Relaxed point defects in Y3AlO6 (Cmc21)

Each is one defect in a periodic cell, named by the atoms that it adds and removes. Nearby atoms may have rearranged, and its site needn't be the most stable one. Unless it was free, the lattice is the bulk crystal's, which may come from another functional.

One interstitial Au atom (Al8AuO48Y24, charge +3), loosely relaxed in r2SCAN:
81
Lattice="-8.8177 0 5.3545 -8.8177 0 -5.3545 0 -11.0506 0" pbc="T T T"
Al -8.715 -3.422 -4.966
O -7.119 -2.851 -4.255
O -8.754 -5.044 -4.22
O -10.062 -2.669 -4.136
O -8.837 -7.951 -3.973
O -7.485 -0.058 -3.858
O -10.399 -10.915 -3.848
Au -6.927 -1.558 -2.706
Y -4.365 -6.685 -2.65
Y -13.246 -6.624 -2.645
Y -11.634 -9.741 -2.453
Y -6.132 -9.73 -2.462
Y -10.467 -4.453 -2.474
Y -7.166 -4.599 -2.443
Y -9.631 -1.328 -2.418
Al -4.291 -2.171 -2.301
Al -13.06 -2.087 -2.343
Al -8.862 -7.688 -2.232
O -11.48 -2.517 -1.657
O -13.277 -0.448 -1.668
O -8.816 -6.032 -1.578
O -5.833 -2.855 -1.557
O -4.313 -0.546 -1.582
O -10.253 -8.317 -1.355
O -3.067 -2.98 -1.366
O -14.314 -2.922 -1.426
O -4.477 -8.701 -1.335
O -13.299 -8.631 -1.317
O -7.537 -8.46 -1.329
O -8.771 -3.223 -1.319
O -14.681 -5.68 -1.192
O -5.816 -5.718 -1.176
O -2.983 -5.731 -1.197
O -11.845 -5.551 -1.187
O -7.322 -0.264 -1.245
O -10.382 -10.973 -1.074
Y -0.068 -9.949 0.027
Y -4.355 -4.433 0.024
Y -14.767 -1.121 -0.05
Y -8.906 -9.786 0.088
Y -13.311 -4.411 0.104
Y -2.705 -1.21 0.14
Y -15.963 -6.753 0.196
Y -10.565 -6.659 0.246
Y -1.707 -6.74 0.236
Y -7.148 -6.661 0.298
Al -13.245 -8.908 0.422
Al -4.482 -8.868 0.424
Y -11.523 -1.109 0.351
Y -6.035 -1.105 0.374
Al -8.773 -3.379 0.45
O -13.259 -10.578 1.051
O -4.521 -10.514 1.081
O -8.777 -5.019 1.135
O -14.634 -8.232 1.3
O -11.913 -8.16 1.318
O -5.807 -8.104 1.323
O -3.126 -8.134 1.294
O -10.126 -2.605 1.301
O -7.416 -2.602 1.306
O -13.155 -2.365 1.311
O -4.354 -2.369 1.279
O -7.444 -10.834 1.407
O -8.885 -7.865 1.38
O -10.237 -10.852 1.533
O -14.626 -5.482 1.49
O -2.981 -5.369 1.466
O -11.812 -5.339 1.502
O -5.794 -5.334 1.472
Y -8.811 -1.14 2.666
Y -6.179 -9.778 2.878
Y -10.456 -4.405 2.929
Y -7.043 -4.3 2.902
Y -11.545 -9.87 2.955
Al -8.887 -7.674 3.136
O -8.881 -6.039 3.824
O -10.211 -8.454 4.033
O -7.544 -8.429 4.006
O -8.724 -3.159 4.012
O -7.416 -0.126 4.129
O -10.204 -0.18 4.152

One interstitial Au atom (Al8AuO48Y24, charge +1), loosely relaxed in r2SCAN:
81
Lattice="-8.8177 0 5.3545 -8.8177 0 -5.3545 0 -11.0506 0" pbc="T T T"
Al -8.965 -3.459 -4.851
O -8.939 -5.109 -4.237
O -8.82 -7.92 -3.967
O -10.279 -2.655 -4.018
O -7.378 -10.983 -3.903
O -10.206 -10.871 -3.908
O -7.657 -2.769 -3.873
Y -13.225 -6.661 -2.67
Y -8.857 -1.148 -2.652
Y -4.407 -6.585 -2.631
Y -11.459 -9.809 -2.528
Y -6.137 -9.854 -2.439
Y -10.525 -4.405 -2.434
Al -13.226 -2.241 -2.389
Y -7.149 -4.379 -2.347
Al -4.407 -2.157 -2.295
Al -8.81 -7.665 -2.222
O -13.226 -0.47 -2.215
O -8.813 -6.008 -1.563
O -4.407 -0.517 -1.63
O -4.407 -8.62 -1.376
O -14.544 -2.921 -1.431
O -11.906 -2.921 -1.431
O -5.766 -2.894 -1.406
O -3.048 -2.894 -1.406
O -13.225 -8.565 -1.294
O -10.165 -8.404 -1.349
O -7.479 -8.415 -1.334
O -14.643 -5.706 -1.18
O -11.807 -5.706 -1.18
O -5.829 -5.693 -1.175
O -2.987 -5.693 -1.175
O -8.914 -3.134 -1.202
O -10.273 -0.195 -1.228
O -7.447 -0.157 -1.217
Au -13.226 -10.968 -0.347
Y -17.589 -9.911 0.005
Y -8.861 -9.911 0.006
Y -13.225 -4.405 0.007
Y -4.407 -4.369 0.018
Y -15.295 -1.573 0.216
Y -11.156 -1.573 0.215
Y -6.079 -1.139 0.187
Y -2.736 -1.139 0.187
Y -7.097 -6.733 0.26
Y -1.718 -6.733 0.26
Y -15.995 -6.626 0.266
Y -10.455 -6.626 0.266
Al -4.408 -8.874 0.359
Al -13.225 -8.554 0.485
Al -8.667 -3.459 0.503
O -4.408 -10.545 0.86
O -8.694 -5.109 1.117
O -4.408 -2.421 1.233
O -5.738 -8.157 1.3
O -3.078 -8.157 1.3
O -7.353 -2.654 1.337
O -13.225 -2.349 1.294
O -7.427 -10.871 1.446
O -13.225 -10.129 1.425
O -14.621 -7.964 1.352
O -11.83 -7.964 1.352
O -8.813 -7.919 1.387
O -10.255 -10.983 1.451
O -5.805 -5.37 1.488
O -3.01 -5.37 1.488
O -14.68 -5.24 1.487
O -11.77 -5.24 1.487
O -9.976 -2.769 1.482
Y -8.776 -1.147 2.703
Y -6.174 -9.809 2.827
Y -11.496 -9.854 2.915
Y -7.108 -4.405 2.921
Y -10.484 -4.379 3.008
Al -8.822 -7.665 3.132
O -8.82 -6.008 3.791
O -10.153 -8.414 4.02
O -7.467 -8.404 4.006
O -10.186 -0.157 4.138
O -7.36 -0.195 4.127
O -8.719 -3.134 4.152

One interstitial Au atom (Al8AuO48Y24, charge -1), loosely relaxed in r2SCAN:
81
Lattice="-8.8177 0 5.3545 -8.8177 0 -5.3545 0 -11.0506 0" pbc="T T T"
Al -8.866 -3.371 -4.895
O -8.849 -5.028 -4.237
O -7.513 -2.658 -4.009
O -10.197 -2.621 -4.01
O -10.213 -10.847 -3.889
O -8.773 -7.863 -3.944
O -7.483 -10.914 -3.765
Y -13.219 -6.643 -2.672
Y -4.419 -6.647 -2.656
Y -8.813 -1.143 -2.661
Y -11.509 -9.856 -2.429
Y -6.227 -9.766 -2.353
Y -10.477 -4.39 -2.431
Y -7.109 -4.335 -2.409
Al -13.158 -2.176 -2.27
Al -8.812 -7.631 -2.204
Al -4.42 -2.182 -2.178
O -8.817 -5.977 -1.571
O -12.956 -0.553 -1.647
O -13.072 -8.492 -1.396
O -11.85 -2.992 -1.39
O -14.529 -2.868 -1.385
O -3.033 -2.915 -1.35
O -4.354 -8.707 -1.294
O -10.126 -8.403 -1.331
O -7.475 -8.343 -1.282
O -8.832 -3.145 -1.268
O -5.775 -2.959 -1.327
O -14.627 -5.663 -1.178
O -11.788 -5.691 -1.201
O -5.825 -5.714 -1.183
O -2.971 -5.705 -1.181
O -4.506 -0.652 -1.239
O -10.133 -0.127 -1.22
O -7.399 -0.138 -1.139
O -14.587 -10.081 -0.12
Y -13.21 -4.384 0.023
Y -4.4 -4.365 0.023
Y -11.281 -1.36 0.043
Y -17.538 -9.893 0.051
Y -8.767 -9.881 0.061
Y -15.079 -1.208 0.145
Y -10.56 -6.736 0.234
Y -2.734 -1.102 0.244
Al -13.417 -8.841 0.337
Y -7.114 -6.657 0.295
Y -1.68 -6.661 0.298
Y -15.933 -6.636 0.281
Y -6.098 -1.135 0.315
Al -4.395 -8.885 0.471
Al -8.757 -3.425 0.466
O -8.761 -5.065 1.117
O -4.379 -10.5 1.2
O -11.966 -8.152 1.242
O -5.745 -8.104 1.315
O -3.03 -8.115 1.306
O -10.132 -2.714 1.324
O -10.182 -10.856 1.439
O -14.586 -8.009 1.45
O -8.87 -7.869 1.423
O -7.463 -2.633 1.357
O -13.242 -2.486 1.396
O -4.398 -2.386 1.35
O -7.38 -10.845 1.544
O -11.799 -5.367 1.488
O -14.639 -5.292 1.494
O -5.826 -5.3 1.49
O -2.99 -5.321 1.485
Au -13.016 -0.032 1.603
Y -8.884 -1.14 2.667
Y -11.261 -9.595 2.938
Y -10.506 -4.367 2.943
Y -7.103 -4.315 2.952
Y -6.058 -9.864 3.086
Al -8.735 -7.555 3.146
O -8.763 -5.912 3.79
O -7.415 -8.307 3.997
O -10.043 -8.27 4.097
O -8.829 -3.145 4.069
O -7.584 -0.294 4.117
O -10.26 -0.064 4.152

One interstitial Au atom (Al8AuO48Y24, charge -3, atomic moments summing to 1.4 μB), loosely relaxed in r2SCAN:
81
Lattice="-8.8177 0 5.3545 -8.8177 0 -5.3545 0 -11.0506 0" pbc="T T T"
Al -8.967 -3.461 -5.042
O -8.974 -5.117 -4.41
O -7.575 -2.704 -4.344
O -8.87 -7.918 -4.046
O -10.142 -2.67 -3.975
O -10.183 -10.868 -3.868
O -7.479 -10.724 -3.938
O -6.023 -1.407 -2.817
Y -8.628 -1.165 -2.697
Y -6.653 -3.924 -2.615
Y -10.358 -4.489 -2.487
Y -6.055 -10.077 -2.439
Y -11.501 -9.918 -2.439
Al -8.818 -7.753 -2.295
Al -13.172 -2.265 -2.149
Al -4.554 -1.905 -1.823
O -8.906 -6.148 -1.57
O -14.565 -3.095 -1.455
O -13.151 -0.608 -1.483
O -10.138 -8.522 -1.387
O -7.437 -8.45 -1.442
O -14.706 -5.955 -1.362
O -11.751 -5.935 -1.361
O -8.596 -3.207 -1.418
O -11.782 -3.086 -1.443
O -13.197 -8.762 -1.314
O -4.406 -8.676 -1.335
O -2.99 -5.658 -1.301
O -5.797 -5.617 -1.318
O -10.116 -0.205 -1.28
O -4.308 -0.303 -1.122
O -3.073 -2.798 -1.034
O -7.39 -0.146 -1.049
O -5.725 -2.863 -0.825
Y -13.242 -4.721 -0.306
Y -8.773 -9.898 0.001
Y -4.369 -4.376 0.034
Y -1.698 -6.691 0.107
Y -7.102 -6.65 0.073
Y -11.401 -1.152 0.148
Y -15.994 -6.774 0.221
Y -10.455 -6.777 0.19
Al -8.639 -3.394 0.344
Y -14.928 -1.201 0.294
Al -4.424 -8.97 0.411
Al -13.197 -8.935 0.446
Y -2.675 -1.175 0.397
Y -6.087 -1.118 0.488
O -8.677 -5.051 0.978
O -10.007 -2.609 1.126
O -13.176 -10.559 1.151
O -5.776 -8.176 1.242
O -3.043 -8.21 1.237
O -4.442 -10.5 1.346
O -14.558 -8.2 1.28
O -11.831 -8.221 1.296
O -8.757 -7.893 1.304
O -14.696 -5.47 1.329
O -11.765 -5.51 1.33
O -10.188 -10.856 1.448
O -5.817 -5.392 1.41
O -2.96 -5.411 1.425
O -7.438 -2.631 1.419
Au -13.007 -2.855 1.505
O -4.355 -2.306 1.47
O -7.443 -10.826 1.572
Y -4.4 -6.767 2.521
Y -13.242 -6.681 2.618
Y -8.834 -1.175 2.68
Y -10.835 -4.1 2.773
Y -11.542 -9.969 2.917
Y -7.215 -4.482 2.864
Y -6.09 -9.901 2.987
Al -8.792 -7.727 3.052
O -8.742 -6.119 3.753
O -10.171 -8.452 3.901
O -8.986 -3.248 3.911
O -7.492 -8.509 3.971
O -10.222 -0.222 4.16
O -7.388 -0.242 4.151
Y -8.848 -9.925 5.315

One interstitial Au atom (Al8AuO48Y24, charge -2, atomic moments summing to 0.7 μB), loosely relaxed in r2SCAN:
81
Lattice="-8.8177 0 5.3545 -8.8177 0 -5.3545 0 -11.0506 0" pbc="T T T"
Al -8.933 -3.468 -5.033
O -8.945 -5.123 -4.394
O -7.546 -2.719 -4.324
O -8.853 -7.91 -4.042
O -10.139 -2.68 -4.007
O -10.182 -10.881 -3.873
O -7.472 -10.727 -3.928
O -6.034 -1.422 -2.815
Y -8.643 -1.156 -2.701
Y -6.701 -3.93 -2.562
Y -11.506 -9.923 -2.454
Y -10.354 -4.491 -2.5
Y -6.058 -10.08 -2.424
Al -8.809 -7.758 -2.288
Al -13.158 -2.256 -2.176
Al -4.631 -1.935 -1.81
O -8.894 -6.147 -1.561
O -14.543 -3.08 -1.45
O -11.778 -3.089 -1.458
O -13.144 -0.61 -1.491
O -10.136 -8.531 -1.393
O -7.434 -8.457 -1.427
O -14.699 -5.941 -1.37
O -11.749 -5.943 -1.381
O -8.63 -3.207 -1.393
O -13.195 -8.772 -1.313
O -4.41 -8.675 -1.336
O -2.982 -5.676 -1.298
O -5.801 -5.625 -1.325
O -10.138 -0.222 -1.273
O -3.068 -2.77 -1.164
O -4.282 -0.324 -1.191
O -7.398 -0.149 -1.039
O -5.759 -2.877 -0.792
Y -13.21 -4.715 -0.373
Y -8.789 -9.903 0.013
Y -4.354 -4.379 0.02
Y -7.108 -6.655 0.076
Y -1.693 -6.709 0.13
Y -11.431 -1.143 0.135
Y -10.461 -6.79 0.177
Y -15.976 -6.742 0.234
Y -14.913 -1.208 0.303
Al -4.433 -8.968 0.408
Al -13.196 -8.949 0.448
Al -8.703 -3.374 0.372
Y -2.666 -1.177 0.353
Y -6.109 -1.111 0.51
O -8.737 -5.028 1.021
O -13.162 -10.588 1.155
O -5.78 -8.171 1.244
O -3.048 -8.219 1.238
O -10.082 -2.607 1.191
O -4.458 -10.512 1.314
O -14.548 -8.181 1.278
O -11.831 -8.224 1.296
O -8.764 -7.887 1.308
O -11.772 -5.5 1.31
O -14.649 -5.383 1.309
O -5.814 -5.381 1.393
O -2.961 -5.413 1.416
O -7.481 -2.613 1.422
O -4.342 -2.314 1.441
O -10.227 -10.882 1.458
O -7.463 -10.817 1.586
Au -12.955 -2.979 1.556
Y -4.405 -6.774 2.506
Y -13.246 -6.67 2.605
Y -8.84 -1.164 2.704
Y -10.697 -4.242 2.802
Y -11.525 -9.909 2.933
Y -7.19 -4.458 2.852
Y -6.101 -9.884 2.99
Al -8.788 -7.7 3.055
O -8.771 -6.075 3.734
O -10.161 -8.427 3.913
O -8.946 -3.243 3.926
O -7.488 -8.472 3.98
O -10.217 -0.189 4.156
O -7.375 -0.232 4.168
Y -8.832 -9.91 5.327

One interstitial Au atom (Al16AuO96Y48, atomic moments summing to 0.9 μB), loosely relaxed in r2SCAN:
161
Lattice="8.8177 0 10.709 -8.8177 0 10.709 8.8177 -11.0506 0" pbc="T T T"
O 5.772 -8.159 1.313
O 1.309 -2.638 1.314
Y 4.426 -6.674 2.666
Y -0.018 -1.145 2.688
Y 6.113 -9.877 2.907
Y 1.673 -4.354 2.966
O 3.004 -2.785 3.833
O -0.182 -3.171 3.937
O 4.42 -8.701 4.035
O 7.478 -8.422 3.996
O 5.915 -5.731 4.115
O -1.444 -0.174 4.143
O 1.404 -0.079 4.095
O 3.112 -5.725 4.167
Y 4.616 -4.418 5.317
Y 8.805 -9.905 5.355
Y 2.73 -0.95 5.533
Y 1.769 -6.764 5.561
Y 7.159 -6.725 5.605
Y -2.806 -1.101 5.593
Al -0.339 -3.279 5.705
Al 4.423 -8.928 5.783
Au 2.135 -3.668 6.012
O 0.77 -1.969 6.2
O 4.41 -10.573 6.458
O 13.254 -10.513 6.464
O 8.798 -5.029 6.46
O -0.314 -4.917 6.486
O 3.067 -8.229 6.667
O 5.768 -8.178 6.665
O 11.907 -8.116 6.69
O 8.829 -7.871 6.728
O -1.647 -2.617 6.711
O 7.426 -2.647 6.657
O 4.431 -2.309 6.71
O 7.378 -10.836 6.818
O 10.278 -10.681 6.832
O 5.85 -5.395 6.827
O 2.987 -5.573 6.996
Y -0.047 -1.062 8.033
Y 4.461 -6.744 8.086
Y 2.709 -9.916 8.278
Y 6.098 -9.874 8.282
Y 11.536 -9.841 8.321
Y 7.116 -4.354 8.287
Y -1.772 -4.312 8.25
Al 0.031 -7.706 8.479
Al 8.822 -7.664 8.479
Y 1.652 -4.56 8.533
Al 4.372 -2.165 8.467
Al -4.453 -2.139 8.472
O 8.817 -6.015 9.146
O -4.441 -0.489 9.139
O 0.047 -6.079 9.199
O 4.362 -0.519 9.151
O 7.463 -8.406 9.349
O 3.019 -2.944 9.335
O 5.723 -2.908 9.347
O 4.416 -8.709 9.408
O 13.251 -8.678 9.406
O 1.366 -8.459 9.372
O 10.162 -8.404 9.379
O -0.014 -3.168 9.375
O 8.789 -3.167 9.391
O -3.111 -2.876 9.368
O -3.001 -5.695 9.508
O 5.843 -5.696 9.508
O 11.796 -5.688 9.521
O -7.431 -0.204 9.492
O 1.386 -0.167 9.496
O 7.375 -0.183 9.492
O -1.448 -0.139 9.514
O 3.049 -5.802 9.613
Y -0.017 -9.934 10.705
Y 8.807 -9.895 10.73
Y -4.426 -4.374 10.722
Y 4.416 -4.395 10.733
Y -1.703 -6.698 10.934
Y -2.739 -1.152 10.949
Y 2.684 -1.179 10.936
Y 6.077 -1.171 10.942
Y 1.702 -6.763 11.033
Y 7.128 -6.698 10.96
Y 10.509 -6.681 10.974
Y -6.139 -1.189 10.955
Al -0.031 -3.361 11.137
Al 8.785 -3.383 11.144
Al 4.431 -8.909 11.156
Al 13.235 -8.9 11.153
O 4.412 -10.552 11.823
O 13.223 -10.55 11.814
O -0.029 -5.016 11.8
O 8.781 -5.033 11.817
O 3.087 -8.161 12.04
O 5.774 -8.162 12.034
O 11.888 -8.149 12.028
O -1.372 -2.616 12.017
O 1.324 -2.629 12.012
O 7.419 -2.634 11.987
O -4.401 -2.339 12.041
O -0.01 -7.903 12.083
O 8.818 -7.886 12.086
O 4.375 -2.363 12.068
O 1.41 -10.871 12.16
O 7.398 -10.87 12.186
O 10.232 -10.878 12.171
O 16.211 -10.89 12.171
O 2.972 -5.352 12.213
O 5.786 -5.383 12.167
O -3.003 -5.35 12.167
O 11.791 -5.343 12.208
Y 4.405 -6.663 13.42
Y -0.008 -1.133 13.388
Y 6.117 -9.86 13.641
Y 11.534 -9.891 13.621
Y 2.711 -9.842 13.591
Y -1.671 -4.361 13.588
Y 1.687 -4.347 13.639
Y 7.058 -4.339 13.589
Al 0.004 -7.667 13.831
Al 8.827 -7.669 13.838
Al -4.397 -2.11 13.788
Al 4.366 -2.138 13.82
O 0.018 -6.013 14.48
O 8.878 -6.03 14.52
O -4.381 -0.464 14.488
O 4.37 -0.487 14.483
O 1.367 -8.386 14.698
O 7.477 -8.405 14.719
O 10.181 -8.434 14.696
O -0.024 -3.156 14.745
O -3.072 -2.905 14.678
O 3.012 -2.876 14.695
O 5.702 -2.886 14.703
O 4.412 -8.67 14.759
O 1.393 -0.162 14.848
O 2.997 -5.679 14.871
O 5.824 -5.684 14.862
O -1.414 -0.166 14.857
Y 8.811 -9.899 16.068
Y 4.389 -4.362 16.086
Y 1.709 -6.692 16.311
Y 7.122 -6.647 16.334
Y 2.66 -1.182 16.303
Y -2.714 -1.148 16.307
Al 4.432 -8.861 16.514
Al -0.032 -3.384 16.496
O 5.786 -8.139 17.4
O 8.857 -7.847 17.431
O 1.303 -2.627 17.38
O 4.313 -2.347 17.431
O 7.401 -10.871 17.53
O 10.212 -10.879 17.535
O 5.733 -5.358 17.548
O 2.956 -5.332 17.545
Y -0.022 -1.151 18.741
Y 4.384 -6.652 18.757
Y 6.104 -9.87 18.977
Y 1.678 -4.35 18.991
O 7.483 -8.433 20.05
O 3.023 -2.893 20.066

One interstitial Au atom (Al16AuO96Y48, charge +2, atomic moments summing to 0.9 μB), relaxed in r2SCAN:
161
Lattice="8.8177 0 10.709 -8.8177 0 10.709 8.8177 -11.0506 0" pbc="T T T"
O 5.768 -8.144 1.297
O 1.401 -2.624 1.284
Y 4.435 -6.656 2.685
Y 0.028 -1.125 2.657
Y 6.127 -9.856 2.9
Y 1.726 -4.34 2.901
O 3.123 -2.882 3.918
O 4.417 -8.668 4.016
O 7.471 -8.418 4.004
O 0.04 -3.156 3.99
O 3.009 -5.68 4.133
O 5.839 -5.679 4.142
O -1.379 -0.149 4.141
O 1.431 -0.127 4.127
Y 8.801 -9.922 5.368
Y 4.422 -4.369 5.356
Y 2.864 -1.112 5.385
Y -2.736 -1.148 5.509
Y 1.725 -6.717 5.557
Y 7.136 -6.674 5.581
Al 0.078 -3.392 5.729
Al 4.395 -8.885 5.765
O 4.393 -10.533 6.423
O 13.237 -10.545 6.411
O 1.646 -2.852 6.396
O 0.024 -5.022 6.471
O 8.867 -5.03 6.45
O 5.741 -8.118 6.64
O -1.261 -2.629 6.583
O 3.049 -8.161 6.657
O 11.874 -8.161 6.67
O 8.83 -7.903 6.719
O 7.528 -2.632 6.67
O 4.517 -2.347 6.691
O 10.249 -10.947 6.812
O 3.037 -5.401 6.813
O 5.862 -5.323 6.817
O 7.295 -10.881 6.859
Y 4.443 -6.646 8.022
Au 1.939 -1.554 8.043
Y 1.683 -4.543 8.249
Y -1.647 -4.426 8.213
Y 2.698 -9.871 8.257
Y 6.04 -9.732 8.258
Y 11.527 -9.742 8.254
Y 7.186 -4.367 8.263
Y -0.738 -1.284 8.284
Al -4.301 -2.058 8.416
Al 4.561 -2.144 8.439
Al -0.001 -7.695 8.456
Al 8.819 -7.627 8.462
O 0.012 -6.036 9.108
O 8.86 -5.982 9.128
O -2.714 -2.547 9.096
O -4.462 -0.431 9.117
O 4.457 -0.512 9.153
O 7.454 -8.325 9.336
O 3.12 -2.923 9.257
O 13.214 -8.682 9.382
O 4.385 -8.635 9.395
O 1.338 -8.426 9.355
O 10.151 -8.406 9.355
O 0.044 -3.22 9.379
O 8.893 -3.15 9.381
O 5.83 -2.905 9.369
O 3.004 -5.716 9.506
O 5.843 -5.677 9.493
O 11.841 -5.703 9.503
O -2.971 -5.603 9.495
O -7.403 -0.179 9.488
O 1.371 -0.171 9.53
O 7.415 -0.163 9.492
O 7.246 -10.978 9.628
Y 0.007 -9.903 10.699
Y -4.414 -4.392 10.748
Y 4.445 -4.394 10.72
Y 8.791 -9.813 10.772
Y -1.683 -6.684 10.949
Y 7.131 -6.659 10.948
Y 10.526 -6.662 10.946
Y -6.094 -1.15 10.915
Y 1.715 -6.71 10.973
Y 6.153 -1.169 10.952
Y -2.752 -1.077 11.044
Y 2.772 -1.105 11.035
Al 4.43 -8.876 11.141
Al 13.227 -8.883 11.142
Al 0.029 -3.374 11.145
Al 8.859 -3.368 11.132
O 4.425 -10.528 11.808
O 13.217 -10.535 11.814
O 0.027 -5.019 11.814
O 8.851 -5.016 11.811
O 3.077 -8.14 12.027
O 5.78 -8.137 12.022
O 11.879 -8.133 12.014
O -1.325 -2.596 11.986
O 1.387 -2.604 11.995
O 7.514 -2.617 12.014
O -4.366 -2.364 12.022
O 4.425 -2.35 12.049
O 0.003 -7.877 12.075
O 8.82 -7.864 12.067
O 1.435 -10.863 12.155
O 16.237 -10.864 12.174
O 7.429 -10.845 12.225
O 10.25 -10.832 12.16
O -2.966 -5.35 12.177
O 3.018 -5.343 12.169
O 5.837 -5.324 12.171
O 11.846 -5.34 12.168
Y 4.427 -6.647 13.392
Y 0.027 -1.128 13.391
Y 2.706 -9.823 13.586
Y 11.543 -9.84 13.631
Y -1.663 -4.355 13.621
Y 1.723 -4.341 13.615
Y 7.149 -4.344 13.62
Y 6.123 -9.841 13.657
Al 0 -7.669 13.83
Al 8.825 -7.652 13.818
Al -4.338 -2.159 13.769
Al 4.432 -2.147 13.804
O -4.379 -0.499 14.436
O 0.002 -6.017 14.496
O 8.825 -6.01 14.496
O 4.454 -0.494 14.47
O 4.409 -8.67 14.738
O 1.345 -8.414 14.713
O 7.48 -8.4 14.7
O 10.173 -8.405 14.687
O 0.034 -3.151 14.74
O -3 -2.875 14.667
O 3.084 -2.884 14.68
O 5.786 -2.886 14.673
O 2.999 -5.686 14.848
O 5.838 -5.685 14.843
O 1.446 -0.155 14.838
O -1.376 -0.153 14.851
Y 4.422 -4.371 16.047
Y 8.842 -9.898 16.066
Y 1.698 -6.677 16.294
Y 7.129 -6.706 16.276
Y -2.618 -1.194 16.289
Y 2.726 -1.156 16.296
Al 4.421 -8.886 16.486
Al 0.054 -3.379 16.493
O 5.755 -8.139 17.376
O 8.827 -7.88 17.413
O 1.404 -2.634 17.374
O 4.452 -2.335 17.382
O 7.421 -10.867 17.53
O 10.234 -10.88 17.52
O 3.031 -5.358 17.523
O 5.844 -5.349 17.509
Y 4.442 -6.636 18.736
Y 0.016 -1.14 18.738
Y 6.12 -9.88 18.969
Y 1.776 -4.32 18.974
O 7.449 -8.4 20.045
O 3.272 -2.926 20.038
